Relaxed point defects in NbNa3Ca2O6 (Fddd)

Each is one defect in a periodic cell, named by the atoms that it adds and removes. Nearby atoms may have rearranged, and its site needn't be the most stable one. Unless it was free, the lattice is the bulk crystal's, which may come from another functional.

One Nb vacancy (Ca16Na24Nb7O48, net moment 1 μB), relaxed in PBEsol:
95
Lattice="0 -4.7138 -9.7595 6.5659 -9.4276 0 0 -18.8553 0" pbc="T T T"
Na 5.587 -29.528 -9.136
Na 5.737 -20.042 -8.993
Na 2.472 -15.307 -8.997
O 5.648 -12.961 -9.028
Na 2.389 -24.829 -8.935
Ca 5.73 -24.754 -8.897
Ca 2.524 -20.016 -8.895
Ca 2.461 -10.632 -8.909
O 5.548 -27.093 -8.767
O 5.961 -22.449 -8.764
Ca 5.752 -15.227 -8.796
O 2.193 -12.934 -8.755
O 2.72 -8.35 -8.768
O 2.621 -17.762 -8.723
O 5.441 -17.672 -8.736
O 2.329 -22.332 -8.522
Nb 4.118 -27.145 -7.316
O 4.121 -25.133 -7.319
Na 4.244 -22.409 -7.301
O 1.639 -21.852 -7.329
O 4.054 -19.719 -7.273
Nb 4.095 -17.677 -7.287
Na 0.807 -17.405 -7.285
O 4.043 -15.701 -7.291
O 0.808 -14.993 -7.295
Nb 0.831 -12.976 -7.306
Na 4.157 -12.95 -7.302
O 0.807 -10.962 -7.313
O 4.121 -10.3 -7.332
Na 0.801 -8.324 -7.327
O 0.793 -6.093 -7.326
O 2.301 -22.299 -6.11
O 5.542 -27.208 -5.879
O 2.189 -13.019 -5.852
O 2.719 -8.249 -5.878
Ca 2.383 -24.784 -5.846
O 5.96 -22.36 -5.844
O 5.458 -17.761 -5.841
O 2.63 -17.651 -5.831
Ca 5.73 -20.053 -5.73
Ca 2.467 -15.313 -5.696
Na 5.765 -15.246 -5.69
Ca 5.605 -29.573 -5.645
Na 5.707 -24.754 -5.609
O 5.624 -12.921 -5.562
Na 2.442 -10.625 -5.625
Na 2.547 -19.991 -5.487
Na 0.791 -8.228 -4.152
Na 4.159 -22.408 -4.072
Na 0.798 -17.72 -4.103
Ca 0.702 -3.542 -4.083
Ca 4.072 -17.683 -3.979
Ca 0.799 -12.979 -3.982
Na 4.019 -12.985 -4.039
Ca 4.096 -8.24 -4.016
O 3.856 -24.774 -3.919
O 0.567 -20.098 -3.909
O 4.307 -20.005 -3.864
O 0.576 -10.663 -3.873
O 1.03 -5.829 -3.916
O 3.818 -15.405 -3.802
O 1.015 -15.302 -3.825
O 4.286 -10.544 -3.846
O 2.439 -22.711 -2.492
O 2.43 -7.885 -2.469
Nb 2.431 -5.864 -2.483
O 5.74 -27.458 -2.435
Na 5.717 -24.807 -2.416
O 5.738 -22.043 -2.414
Na 2.423 -20.054 -2.41
Nb 5.74 -20.036 -2.426
O 5.736 -18.028 -2.442
Nb 2.415 -15.358 -2.392
Na 5.722 -15.271 -2.445
O 2.415 -13.346 -2.381
O 5.732 -12.618 -2.395
Na 2.435 -10.589 -2.436
Nb 5.72 -10.612 -2.389
O 2.434 -17.358 -2.348
O 3.841 -24.676 -1.035
O 4.316 -20.069 -0.982
O 0.576 -19.985 -0.98
O 4.297 -10.673 -1.002
O 0.583 -10.554 -0.99
O 1.03 -5.924 -1.012
Ca 4.079 -22.387 -0.868
O 1.028 -15.391 -0.89
O 3.861 -15.297 -0.928
Ca 0.804 -8.233 -0.873
Ca 0.722 -17.692 -0.757
Na 4.163 -17.678 -0.775
Ca 4.075 -12.957 -0.831
Na 4.022 -8.271 -0.794
Na 0.791 -12.984 -0.705
Na 0.801 -3.525 -0.743
